Relaxed surfaces of In2SnS (I-42d)

Miller indices refer to the conventional cell with roughly a = 6.3 Å, c = 12.9 Å. A slab's termination, or an adsorbate's site, needn't be the most stable one. Unless it was free, the lattice is the bulk crystal's, which may come from another functional.

A (110) slab (8 In, 4 S and 4 Sn atoms), relaxed in RPBE:
16
Lattice="7.9722 0 0 -2.8023 7.4635 0 0 0 21.2981" pbc="T T F"
Sn 1.377 7.262 6.68
S 6.398 3.865 7.313
In -1.212 6.425 7.685
In 4.209 2.523 7.892
In -0.159 3.001 9.395
In 2.345 6.562 9.398
S 2.479 3.788 9.521
Sn 7.825 0.157 9.574
Sn 6.424 3.889 11.724
S 3.881 0.056 11.778
In 3.746 2.83 11.9
In -1.56 6.732 11.903
In 2.808 6.255 13.406
In 0.189 2.693 13.613
S 7.799 0.133 13.985
Sn 2.778 3.53 14.619
